Relaxed surfaces of GaCMn3 (Pm-3m)

Miller indices refer to the conventional cell with roughly a = 4.0 Å. A slab's termination, or an adsorbate's site, needn't be the most stable one. Unless it was free, the lattice is the bulk crystal's, which may come from another functional.

A (100) slab (2 C, 2 Ga and 6 Mn atoms, net moment 3.7 μB), relaxed in RPBE with the first 5 atoms held:
10
Lattice="3.8562 0 0 0 3.8562 0 0 0 20.1804" pbc="T T F"
Mn 1.928 1.928 5.833
Ga 0 0 6.017
Mn 1.928 0 7.838
Mn 0 1.928 7.838
C 1.928 1.928 7.886
Ga 0 0 9.706
Mn 1.928 1.928 9.83
Mn 1.928 0 11.599
Mn 0 1.928 11.599
C 1.928 1.928 11.901

A (100) slab (2 C, 2 Ga and 6 Mn atoms, net moment 3.6 μB), relaxed in RPBE with the first 5 atoms held:
10
Lattice="3.8562 0 0 0 3.8562 0 0 0 20.1804" pbc="T T F"
C 1.928 1.928 5.755
Mn 1.928 0 6.042
Mn 0 1.928 6.042
Mn 1.928 1.928 7.843
Ga 0 0 7.886
Mn 1.928 0 9.783
Mn 0 1.928 9.783
C 1.928 1.928 9.782
Ga 0 0 11.618
Mn 1.928 1.928 11.819

A (100) slab with H added as an adsorbate (4 C, 4 Ga, 1 H and 12 Mn atoms, net moment 6 μB), relaxed in RPBE with the first 10 atoms held:
21
Lattice="3.8562 3.8562 0 -3.8562 3.8562 0 0 0 20.1804" pbc="T T F"
Mn -1.928 1.928 5.833
Mn 1.928 1.928 5.833
Ga 0 0 6.017
Ga 0 3.856 6.017
Mn 0 1.928 7.838
Mn -1.928 3.856 7.838
Mn 1.928 3.856 7.838
Mn 0 5.784 7.838
C -1.928 1.928 7.886
C 1.928 1.928 7.886
Ga 0 3.856 9.643
Mn -1.928 1.928 9.835
Mn 1.928 1.928 9.835
Ga -3.855 3.856 9.772
Mn 0 1.977 11.624
Mn -1.893 3.856 11.626
Mn 1.899 3.856 11.626
Mn 0 5.736 11.624
C -1.929 1.928 11.89
C 1.928 1.928 11.89
H -0.01 3.856 12.167

A (100) slab with CH3 added as an adsorbate (5 C, 4 Ga, 3 H and 12 Mn atoms, net moment 6.8 μB), relaxed in RPBE with the first 10 atoms held:
24
Lattice="3.8562 3.8562 0 -3.8562 3.8562 0 0 0 20.1804" pbc="T T F"
C -1.928 1.928 5.755
C 1.928 1.928 5.755
Mn 0 1.928 6.042
Mn -1.928 3.856 6.042
Mn 1.928 3.856 6.042
Mn 0 5.784 6.042
Mn -1.928 1.928 7.843
Mn 1.928 1.928 7.843
Ga 0 0 7.886
Ga 0 3.856 7.886
Mn 0.007 1.929 9.747
Mn 1.928 3.848 9.747
Mn -1.928 3.861 9.747
Mn -0.006 5.785 9.747
C -1.928 1.927 9.761
C -1.927 5.783 9.854
Ga 0.003 3.855 11.573
Ga 3.854 3.857 11.573
Mn 1.929 5.781 11.774
Mn -1.921 5.766 11.958
C -1.906 5.725 14.029
H 1.125 2.48 14.423
H -2.024 4.697 14.398
H -0.957 6.128 14.411

A (100) slab (4 C, 4 Ga and 12 Mn atoms, net moment 7.3 μB), relaxed in RPBE with the first 10 atoms held:
20
Lattice="3.8562 3.8562 0 -3.8562 3.8562 0 0 0 20.1804" pbc="T T F"
C -1.928 1.928 5.755
C 1.928 1.928 5.755
Mn 0 1.928 6.042
Mn -1.928 3.856 6.042
Mn 1.928 3.856 6.042
Mn 0 5.784 6.042
Mn -1.928 1.928 7.843
Mn 1.928 1.928 7.843
Ga 0 0 7.886
Ga 0 3.856 7.886
C -1.928 1.928 9.786
Mn 0 1.928 9.761
C 1.928 1.928 9.787
Mn -1.928 3.856 9.76
Mn 1.928 3.856 9.762
Mn 0 5.784 9.76
Ga 0 0 11.617
Ga 0.001 3.856 11.617
Mn -1.928 1.929 11.816
Mn -1.927 5.783 11.818
